Relaxed surfaces of ZnCuGaSe2S (C222)

Miller indices refer to the conventional cell with roughly a = 5.6 Å, b = 16.6 Å, c = 5.6 Å. A slab's termination, or an adsorbate's site, needn't be the most stable one. Unless it was free, the lattice is the bulk crystal's, which may come from another functional.

A (001) slab (4 Cu, 4 Ga, 4 S, 8 Se and 4 Zn atoms), relaxed in r2SCAN with the first 12 atoms held:
24
Lattice="5.4892 0 0 -2.7446 8.2377 0 0 0 23.9106" pbc="T T F"
Zn 2.745 0 9.85
Ga 0 2.813 9.85
Ga 2.745 5.424 9.85
S 1.372 4.119 11.206
Se 4.089 1.464 11.281
Se -1.344 6.774 11.281
Zn 0 0 12.629
Cu 2.745 2.97 12.629
Cu 0 5.268 12.629
Se 1.4 1.464 13.978
Se 1.344 6.774 13.978
S -1.372 4.119 14.053
Zn 0 0 5.103
Cu 2.674 2.707 7.948
Cu 0.07 5.53 7.948
Se 1.098 1.235 8.362
Se 1.647 7.002 8.362
S -1.372 4.119 8.497
Zn 2.745 0 15.432
Ga 0.085 2.835 15.435
Ga 2.66 5.403 15.435
S 1.372 4.119 16.764
Se 4.646 0.886 16.876
Se -1.901 7.352 16.876

A (101) slab (12 Cu, 12 Ga, 12 S, 24 Se and 12 Zn atoms), relaxed in r2SCAN:
72
Lattice="7.8128 0 0 0 16.4755 0 0 0 24.0033" pbc="T T F"
Se 1.909 1.47 6.766
Se 1.951 6.671 6.939
Se 5.827 6.72 6.901
S 1.897 12.364 6.867
Se 5.829 1.559 7.023
S 5.889 12.433 7.207
Zn 0.03 0.359 7.599
Zn 3.807 0.388 7.569
Cu 3.83 11.55 7.552
Cu 3.915 5.64 7.722
Ga 7.773 5.685 7.68
Ga 0.083 11.444 7.687
Cu 1.968 2.671 8.847
Zn 2.007 8.102 8.907
Zn 5.783 8.1 8.913
Cu 1.896 13.303 8.922
Se 3.895 9.635 8.978
Ga 5.834 2.771 9.096
S 0.025 3.963 9.143
Se 7.81 9.528 9.087
Ga 5.795 13.7 9.104
Se 0.044 14.971 9.123
Se 3.765 14.992 9.069
S 3.869 3.991 9.198
Cu 7.809 11.117 10.943
Se 1.93 1.413 10.982
Cu 0.026 5.235 11.041
Se 1.929 6.732 10.975
Se 5.898 6.697 10.973
Ga 3.929 10.979 11.003
S 1.989 12.284 10.986
S 5.844 12.319 10.993
Se 5.867 1.401 11.105
Ga 3.897 5.337 11.086
Zn 0.003 16.408 11.106
Zn 3.887 16.427 11.078
Zn 1.997 8.189 12.925
Zn 5.882 8.17 12.897
Se 0.018 9.639 12.899
Ga 1.988 13.575 12.918
Ga 1.955 2.741 13.001
S 3.895 4.046 13.017
S 0.041 4.081 13.011
Se 3.955 9.651 13.021
Cu 5.858 13.472 12.962
Se 7.8 14.934 13.031
Se 3.956 14.97 13.028
Cu 5.889 2.879 13.06
S 2.016 12.228 14.806
Se 5.887 1.29 14.917
Ga 0.089 5.462 14.899
Se 5.841 6.734 14.881
Se 2.12 6.754 14.935
Ga 0.051 11.009 14.907
S 5.859 12.201 14.86
Se 1.99 1.397 15.025
Cu 3.989 5.065 15.081
Zn 0.102 16.338 15.09
Zn 3.877 16.34 15.097
Cu 3.916 10.909 15.156
Ga 5.802 3.207 16.316
Cu 1.969 13.878 16.281
Ga 5.924 13.923 16.324
Zn 2.077 8.625 16.435
Zn 5.854 8.597 16.405
Cu 2.054 3.312 16.452
S 7.808 4.195 16.797
Se 0.055 9.797 16.98
S 3.987 4.127 17.136
Se 3.933 14.909 17.064
Se 0.057 14.957 17.102
Se 3.975 9.708 17.238

A (021) slab (6 Cu, 6 Ga, 6 S, 12 Se and 6 Zn atoms), relaxed in r2SCAN with the first 12 atoms held:
36
Lattice="5.4892 0 0 -2.7446 9.9382 0 0 0 27.4271" pbc="T T F"
Cu 0 7.476 11.678
Se 1.344 9.479 11.953
Zn 2.745 1.555 12.321
Se 4.089 3.569 12.689
Cu 2.745 5.572 12.964
S -1.372 7.321 13.501
Ga 2.745 9.161 13.895
Se 1.4 1.142 14.326
Zn 0 3.11 14.625
Se 1.4 5.078 14.924
Ga 0 6.997 15.355
S 1.372 8.838 15.749
Se 1.67 6.433 7.115
Se 4.209 0.381 7.765
Cu 0.051 5.081 7.82
Zn 0.39 8.262 8.1
Cu 3.145 2.104 8.849
S 4.054 4.144 9
Ga 2.71 6.045 9.258
Se -1.375 7.966 9.724
Zn 5.345 0.009 9.849
Se 1.349 1.917 10.33
Ga 0.047 3.887 10.8
S 1.378 5.745 11.153
Cu 2.776 0.671 16.323
Se 4.122 2.681 16.559
Zn 2.711 4.628 16.985
Se -1.456 6.712 17.275
Cu 2.527 8.651 17.753
S 1.281 0.459 18.023
Ga 0.055 2.431 18.535
Zn 0.326 6.315 18.787
Se 1.499 4.273 19.08
Ga 3.17 0.225 19.243
Se 1.4 8.128 19.842
S 4.153 1.934 20.214
